Relaxed point defects in TaAg3Te2Se2 (Cmm2)

Each is one defect in a periodic cell, named by the atoms that it adds and removes. Nearby atoms may have rearranged, and its site needn't be the most stable one. Unless it was free, the lattice is the bulk crystal's, which may come from another functional.

One interstitial H atom (Ag18HSe12Ta6Te12, charge +1), loosely relaxed in r2SCAN:
49
Lattice="0 9.2362 6.3223 0 -9.2362 6.3223 13.0342 4.6181 0" pbc="T T T"
Ag 6.539 2.316 0.061
Te 2.443 0.007 1.347
Te 10.898 4.625 1.487
H 1.879 0.007 3.028
Ag 0.013 0.009 3.132
Ag 4.355 4.627 3.146
Ag 8.737 -0.009 3.151
Se 4.4 -2.614 4.885
Se 0.012 -1.999 4.861
Se 8.724 -2 4.91
Se 0.012 2.011 4.867
Se 8.714 1.995 4.891
Se 4.38 2.621 4.885
Se 4.346 6.614 4.918
Se 8.691 7.251 4.894
Ag 2.148 -6.809 6.33
Ta 4.376 -4.595 6.322
Ag 2.206 -2.292 6.298
Ag 10.915 -2.26 6.346
Ta 0.028 0.004 6.289
Ta 8.721 0.006 6.321
Ag 2.198 2.306 6.316
Ag 10.882 2.312 6.341
Ta 4.369 4.603 6.323
Ag 2.139 6.82 6.348
Ag 10.869 6.925 6.335
Ta 8.715 9.24 6.32
Ag 10.903 11.507 6.348
Ag 6.554 -2.298 6.381
Ag 6.547 2.307 6.359
Ag 6.528 6.937 6.377
Te 2.268 0.001 7.813
Te 10.843 4.621 7.837
Te 2.134 -4.555 7.864
Te 6.586 -4.608 7.876
Te 6.501 0.011 7.873
Te 10.955 0.022 7.869
Te 2.137 4.567 7.882
Te 6.59 4.615 7.86
Te 6.507 9.243 7.884
Te 10.953 9.217 7.861
Ag 0.046 -0.007 9.4
Ag 8.727 0.02 9.468
Ag 4.375 4.615 9.467
Se 0.02 -1.99 11.178
Se 0.027 1.99 11.17
Se 8.714 2.01 11.233
Se 4.36 2.63 11.238
Ta 0.018 0.004 12.56

One interstitial H atom (Ag18HSe12Ta6Te12, charge -1), loosely relaxed in r2SCAN:
49
Lattice="0 9.2362 6.3223 0 -9.2362 6.3223 13.0342 4.6181 0" pbc="T T T"
Ag 6.516 2.298 0.048
Te 2.248 0.027 1.508
Te 10.84 4.625 1.515
Te 6.656 4.621 1.601
Ag 4.344 4.617 3.001
Ag 0.031 -0.027 3.118
Ag 8.723 -0.016 3.12
Se 4.318 -2.535 4.823
Se 4.353 2.633 4.844
Se 4.355 6.597 4.849
Se 0.039 -2.007 4.893
Se 8.7 -1.997 4.891
Se 0.035 1.98 4.875
Se 8.715 1.993 4.867
Se 8.718 7.239 4.868
H 6.002 -4.623 5.17
Ta 4.533 -4.623 6.155
Ag 10.894 -2.307 6.32
Ta 0.031 -0.014 6.299
Ta 8.709 0.002 6.297
Ag 2.213 2.287 6.343
Ag 6.522 2.303 6.309
Ag 10.887 2.313 6.331
Ta 4.362 4.614 6.273
Ag 6.527 6.921 6.309
Ag 10.893 6.92 6.332
Ta 8.717 9.229 6.295
Ag 10.894 11.547 6.332
Ag 2.257 -6.819 6.379
Ag 2.234 -2.434 6.373
Ag 6.5 -2.294 6.36
Ag 2.211 6.94 6.351
Te 2.248 -0.041 7.821
Te 6.497 0.016 7.847
Te 10.943 0.001 7.828
Te 2.144 4.611 7.83
Te 6.589 4.612 7.813
Te 10.84 4.618 7.849
Te 6.499 9.215 7.841
Te 10.946 9.233 7.835
Te 2.003 -4.627 7.966
Ag 0.042 0.023 9.446
Ag 8.73 0.01 9.439
Ag 4.368 4.608 9.43
Se 4.332 2.521 11.149
Se 0.035 -1.985 11.198
Se 0.054 2.006 11.217
Se 8.708 1.99 11.212
Ta 0.036 0.01 12.621

One interstitial H atom (Ag18HSe12Ta6Te12, atomic moments summing to 0.7 μB), loosely relaxed in r2SCAN:
49
Lattice="0 9.2362 6.3223 0 -9.2362 6.3223 13.0342 4.6181 0" pbc="T T T"
Te 2.258 0.006 1.504
Te 10.846 4.615 1.516
Te 6.588 4.614 1.566
Ag 0.04 -0.007 3.112
Ag 8.718 -0.017 3.118
Ag 4.318 4.616 3.071
Se 4.307 -2.559 4.842
Se 0.034 -1.999 4.874
Se 8.698 -2.002 4.888
Se 0.041 1.991 4.872
Se 8.724 1.984 4.87
Se 4.375 2.626 4.854
Se 4.372 6.606 4.858
Se 8.722 7.247 4.871
H 6.034 -4.624 5.268
Ta 4.457 -4.624 6.183
Ag 6.505 -2.285 6.348
Ag 10.888 -2.314 6.331
Ta 0.035 -0.005 6.289
Ta 8.714 -0.004 6.298
Ag 2.215 2.297 6.337
Ag 6.545 2.305 6.32
Ag 10.895 2.303 6.335
Ta 4.383 4.615 6.279
Ag 2.204 6.924 6.338
Ag 6.543 6.93 6.321
Ag 10.898 6.926 6.332
Ta 8.718 9.236 6.297
Ag 6.512 11.523 6.332
Ag 10.895 11.541 6.336
Ag 2.201 -6.876 6.359
Ag 2.201 -2.369 6.365
Te 2.26 -0.018 7.828
Te 6.493 0.015 7.849
Te 10.944 -0.005 7.834
Te 2.17 4.61 7.834
Te 6.608 4.617 7.815
Te 10.846 4.616 7.834
Te 6.493 9.228 7.842
Te 10.943 9.233 7.838
Te 2.084 -4.624 7.884
Ag 0.037 0.002 9.434
Ag 8.722 0.011 9.44
Ag 4.399 4.617 9.433
Se 0.032 -1.996 11.192
Se 0.034 1.993 11.195
Se 8.711 1.998 11.206
Se 4.304 2.551 11.158
Ta 0.033 -0.001 12.612
